Relaxed structures: P-6m2 LiPd(10-11) on Fd-3m LaRh2(111)

4 cells of LiPd(10-11) on 2 of LaRh2(111), with [1-210] along [10-1]; the film is strained by −2.1% and −2.3% in the plane and +2.2% along its normal. The learned potential PET-MAD placed the film on the substrate, for up to three pairs of terminations. DFT then relaxed up to 6 Å on each side of the interface, with the rest of the substrate held and the rest of the film rigid, and the same atoms of each slab alone.

The interface (12 La, 24 Li, 24 Pd and 24 Rh atoms), relaxed in r2SCAN+rVV10:
84
Lattice="5.3938 0 0 0 9.3423 0 0 0 38.4" pbc="T T F"
La 0.009 3.122 6.764
La 2.705 7.793 6.764
Rh 1.337 0.762 8.209
Rh 4.074 0.768 8.216
Rh 2.703 3.136 8.215
Rh 1.377 5.439 8.216
Rh 4.033 5.433 8.209
Rh 0.006 7.807 8.215
La 5.393 3.112 9.96
La 2.696 7.784 9.96
Rh 2.698 1.554 10.336
Rh 0.001 6.225 10.336
La 2.694 4.67 10.958
La 5.391 9.341 10.958
Rh 2.697 0 12.597
Rh 1.348 2.336 12.597
Rh 4.045 2.336 12.597
Rh 0 4.671 12.597
Rh 1.348 7.007 12.597
Rh 4.045 7.007 12.597
La 2.692 4.66 14.243
La 0.005 9.333 14.242
Rh 5.369 3.108 14.799
Rh 2.721 7.779 14.799
La 2.695 1.545 15.348
La 0.001 6.218 15.346
Rh 0.027 1.566 16.959
Rh 1.302 3.904 16.988
Rh 4.015 3.884 17.045
Rh 2.666 6.237 16.96
Rh 1.39 8.576 16.987
Rh 4.071 8.556 17.046
La 2.821 1.542 18.64
La 5.263 6.214 18.636
Rh 0.164 0.1 19.12
Rh 2.531 4.769 19.12
Li 0.129 3.202 19.66
Li 2.553 7.865 19.656
Pd 1.798 0.933 21.241
Li 2.675 3.323 21.2
Pd 0.901 5.612 21.241
Li 5.384 7.997 21.195
Pd 4.544 1.187 21.291
Pd 3.548 5.854 21.29
Li 4.742 4.252 22.799
Li 3.353 8.931 22.814
Li 2.016 4.444 23.239
Li 0.684 9.111 23.235
Pd 0.63 2.238 23.365
Pd 3.295 2.178 23.413
Pd 4.799 6.848 23.411
Pd 2.072 6.911 23.363
Li 2.018 0.886 25.196
Li 4.698 0.898 25.191
Li 0.681 5.558 25.196
Li 3.397 5.569 25.19
Pd 2.006 3.384 25.523
Pd 4.701 3.403 25.463
Pd 0.696 8.056 25.522
Pd 3.395 8.074 25.463
Li 0.674 2.071 27.317
Li 3.371 2.071 27.317
Li 2.022 6.742 27.317
Li 4.719 6.742 27.317
Pd 0.678 4.577 27.593
Pd 3.375 4.577 27.593
Pd 2.026 9.248 27.593
Pd 4.723 9.248 27.593
Li 2.02 3.296 29.439
Li 4.716 3.296 29.439
Li 0.671 7.967 29.439
Li 3.368 7.967 29.439
Pd 0.68 1.093 29.677
Pd 3.377 1.093 29.677
Pd 2.029 5.764 29.677
Pd 4.726 5.764 29.677
Pd 2.032 2.336 31.683
Pd 4.729 2.336 31.683
Li 0.681 4.53 31.708
Li 3.378 4.53 31.708
Pd 0.684 7.007 31.683
Pd 3.381 7.007 31.683
Li 2.03 9.202 31.708
Li 4.727 9.202 31.708

The strained slab of P-6m2 LiPd(10-11) alone (24 Li and 24 Pd atoms), relaxed in r2SCAN+rVV10:
48
Lattice="5.3938 0 0 0 9.3423 0 0 0 24" pbc="T T F"
Li 0.586 3.199 6.469
Li 3.283 3.199 6.467
Li 2.13 7.871 6.469
Li 4.827 7.871 6.468
Pd 1.994 1.038 7.099
Pd 4.691 1.038 7.099
Pd 0.717 5.708 7.098
Pd 3.414 5.708 7.098
Li 2.028 4.365 8.77
Li 4.725 4.365 8.77
Li 0.682 9.036 8.771
Li 3.38 9.036 8.771
Pd 0.664 2.25 9.114
Pd 3.361 2.249 9.114
Pd 2.045 6.921 9.114
Pd 4.742 6.92 9.114
Li 2.023 0.925 10.892
Li 4.72 0.925 10.892
Li 0.685 5.596 10.892
Li 3.381 5.596 10.892
Pd 2.023 3.438 11.223
Pd 4.72 3.438 11.223
Pd 0.684 8.109 11.223
Pd 3.381 8.109 11.223
Li 0.676 2.122 13.034
Li 3.373 2.122 13.034
Li 2.024 6.794 13.034
Li 4.721 6.794 13.034
Pd 0.68 4.628 13.309
Pd 3.377 4.628 13.309
Pd 2.028 9.3 13.309
Pd 4.725 9.3 13.309
Li 2.022 3.348 15.155
Li 4.718 3.348 15.155
Li 0.673 8.019 15.155
Li 3.37 8.019 15.155
Pd 0.682 1.144 15.393
Pd 3.379 1.144 15.393
Pd 2.031 5.815 15.393
Pd 4.728 5.815 15.393
Pd 2.034 2.387 17.4
Pd 4.731 2.387 17.4
Li 0.683 4.582 17.424
Li 3.38 4.582 17.424
Pd 0.686 7.058 17.4
Pd 3.383 7.058 17.4
Li 2.032 9.253 17.424
Li 4.729 9.253 17.424

The interface (12 La, 24 Li, 24 Pd and 24 Rh atoms), relaxed in r2SCAN+rVV10:
84
Lattice="5.3938 0 0 0 9.3423 0 0 0 38.4" pbc="T T F"
Rh 0.007 0 6.595
Rh 2.703 4.672 6.595
La 0 3.104 6.823
La 2.697 7.775 6.823
Rh 1.365 0.775 8.633
Rh 4.032 0.78 8.63
Rh 2.696 3.092 8.625
Rh 4.062 5.446 8.633
Rh 1.335 5.451 8.63
Rh 5.392 7.764 8.625
La 5.392 3.107 10.225
La 2.695 7.778 10.225
Rh 2.698 1.551 10.835
Rh 0.001 6.222 10.835
La 2.695 4.665 11.364
La 5.392 9.336 11.364
Rh 2.697 0 13.037
Rh 1.348 2.336 13.037
Rh 4.045 2.336 13.037
Rh 0 4.671 13.037
Rh 1.348 7.007 13.037
Rh 4.045 7.007 13.037
La 0.008 0.002 14.613
La 2.693 4.673 14.613
Rh 0.002 3.117 15.247
Rh 2.698 7.788 15.247
La 2.706 1.539 15.712
La 5.39 6.21 15.712
Rh 5.372 1.506 17.351
Rh 1.367 3.88 17.41
Rh 4.017 3.885 17.384
Rh 2.727 6.178 17.351
Rh 1.338 8.552 17.412
Rh 4.082 8.557 17.381
La 2.56 1.543 18.904
La 0.15 6.214 18.904
Li 5.239 3.06 19.476
Li 2.866 7.732 19.474
Li 2.814 4.638 19.984
Li 5.289 9.312 19.986
Pd 0.817 1.985 21.431
Pd 3.515 2.13 21.403
Pd 1.911 6.654 21.432
Pd 4.607 6.807 21.404
Li 0.65 4.629 22.393
Li 2.08 9.295 22.382
Li 4.757 0.149 22.813
Li 3.367 4.82 22.81
Pd 2.094 2.725 23.63
Pd 4.793 2.736 23.643
Pd 0.635 7.396 23.631
Pd 3.329 7.407 23.644
Li 0.722 1.138 25.199
Li 3.386 1.15 25.208
Li 2.007 5.809 25.199
Li 4.736 5.821 25.209
Pd 0.71 3.707 25.742
Pd 3.406 3.727 25.738
Pd 2.019 8.378 25.743
Pd 4.717 8.399 25.738
Li 2.036 2.383 27.505
Li 4.733 2.383 27.505
Li 0.687 7.054 27.505
Li 3.384 7.054 27.505
Pd 0.691 0.218 27.781
Pd 3.388 0.218 27.781
Pd 2.04 4.889 27.781
Pd 4.737 4.889 27.781
Li 0.684 3.608 29.627
Li 3.381 3.608 29.627
Li 2.033 8.28 29.627
Li 4.73 8.28 29.627
Pd 2.042 1.405 29.865
Pd 4.739 1.405 29.865
Pd 0.694 6.076 29.865
Pd 3.391 6.076 29.865
Li 0.695 0.172 31.896
Li 3.392 0.172 31.896
Pd 0.697 2.648 31.872
Pd 3.394 2.648 31.872
Li 2.043 4.843 31.896
Li 4.74 4.843 31.896
Pd 2.046 7.319 31.872
Pd 4.743 7.319 31.872
